Relaxed surfaces of Pt10Te17As3 (Cm)

Miller indices refer to the conventional cell with roughly a = 6.9 Å, b = 20.1 Å, c = 10.7 Å, beta = 90.0°. A slab's termination, or an adsorbate's site, needn't be the most stable one. Unless it was free, the lattice is the bulk crystal's, which may come from another functional.

A (001) slab (3 As, 10 Pt and 17 Te atoms), relaxed in RPBE with the first 10 atoms held:
30
Lattice="6.9625 0 0 3.4812 10.0365 0 0 0 22.3714" pbc="T T F"
As 5.79 1.964 9.69
As 9.271 8.072 9.69
Te 2.333 0 9.895
Te 2.296 4.028 9.894
Te 5.777 6.009 9.894
Te 4.66 0 12.403
Te 1.129 2.007 12.422
Te 4.635 4.006 12.426
Te 8.116 6.031 12.426
Te 4.611 8.029 12.422
Te 1.132 2 7.112
Te 4.649 3.959 7.114
Te 8.13 6.077 7.114
Te 4.613 8.037 7.112
As 4.65 0 7.394
Pt 6.888 0 8.539
Pt 3.528 1.972 8.54
Pt 6.934 3.979 8.531
Pt 3.453 6.058 8.531
Pt 7.009 8.064 8.54
Pt 6.956 0 13.847
Pt 3.46 1.995 13.819
Pt 6.954 4.021 13.836
Pt 3.473 6.015 13.836
Pt 6.942 8.042 13.819
Te 5.775 2.013 15.246
Te 2.315 4 15.249
Te 5.797 6.037 15.249
Te 9.256 8.023 15.246
Te 2.312 0 15.264

A (001) slab (3 As, 10 Pt and 17 Te atoms), relaxed in RPBE with the first 15 atoms held:
30
Lattice="6.9625 0 0 3.4812 10.0365 0 0 0 22.3714" pbc="T T F"
Te 1.132 2 5.862
Te 4.649 3.959 5.864
Te 8.13 6.077 5.864
Te 4.613 8.037 5.862
As 4.65 0 6.144
Pt 6.888 0 7.289
Pt 3.528 1.972 7.29
Pt 6.934 3.979 7.281
Pt 3.453 6.058 7.281
Pt 7.009 8.064 7.29
As 5.79 1.964 8.44
As 9.271 8.072 8.44
Te 2.333 0 8.645
Te 2.296 4.028 8.644
Te 5.777 6.009 8.644
Te 4.606 0 11.432
Te 1.107 2.01 11.47
Te 4.613 4.012 11.464
Te 8.094 6.025 11.464
Te 4.589 8.027 11.47
Pt 6.921 0 12.871
Pt 3.435 2 12.852
Pt 6.928 4.02 12.871
Pt 3.447 6.016 12.871
Pt 6.916 8.037 12.852
Te 2.281 0 14.289
Te 5.749 2.011 14.277
Te 2.291 4.002 14.286
Te 5.772 6.034 14.286
Te 9.23 8.026 14.277

A (001) slab (3 As, 10 Pt and 17 Te atoms), relaxed in RPBE with the first 15 atoms held:
30
Lattice="6.9625 0 0 3.4812 10.0365 0 0 0 22.3714" pbc="T T F"
Te 2.312 0 5.858
Te 5.775 2.013 5.876
Te 2.315 4 5.872
Te 5.797 6.037 5.872
Te 9.256 8.023 5.876
Pt 6.956 0 7.274
Pt 3.46 1.995 7.302
Pt 6.954 4.021 7.286
Pt 3.473 6.015 7.286
Pt 6.942 8.042 7.302
Te 4.66 0 8.719
Te 1.129 2.007 8.7
Te 4.635 4.006 8.695
Te 8.116 6.031 8.695
Te 4.611 8.029 8.7
Te 2.395 0 11.533
Te 2.334 4.046 11.532
Te 5.815 5.991 11.532
As 5.85 1.974 11.805
As 9.332 8.063 11.805
Pt 6.951 0 12.909
Pt 3.574 1.981 12.888
Pt 6.986 3.989 12.918
Pt 3.504 6.048 12.918
Pt 7.055 8.056 12.888
As 4.693 0 14.044
Te 1.189 2.009 14.329
Te 4.695 3.953 14.333
Te 8.177 6.084 14.333
Te 4.671 8.027 14.329

A (001) slab with H added as an adsorbate (3 As, 1 H, 10 Pt and 17 Te atoms), relaxed in RPBE with the first 15 atoms held:
31
Lattice="6.9625 0 0 3.4812 10.0365 0 0 0 22.3714" pbc="T T F"
Te 2.312 0 5.858
Te 5.775 2.013 5.876
Te 2.315 4 5.872
Te 5.797 6.037 5.872
Te 9.256 8.023 5.876
Pt 6.956 0 7.274
Pt 3.46 1.995 7.302
Pt 6.954 4.021 7.286
Pt 3.473 6.015 7.286
Pt 6.942 8.042 7.302
Te 4.66 0 8.719
Te 1.129 2.007 8.7
Te 4.635 4.006 8.695
Te 8.116 6.031 8.695
Te 4.611 8.029 8.7
Te 2.352 0 11.449
Te 2.365 4.023 11.504
Te 5.846 6.013 11.504
As 5.871 2.005 11.692
As 9.352 8.031 11.692
Pt 6.957 0 12.839
Pt 3.567 1.987 12.848
Pt 7.048 8.05 12.848
Pt 6.995 3.984 12.867
Pt 3.514 6.053 12.867
As 4.697 0 13.85
Te 1.18 2.001 14.29
Te 4.703 3.952 14.286
Te 8.184 6.085 14.286
Te 4.661 8.035 14.29
H 4.763 0 15.395
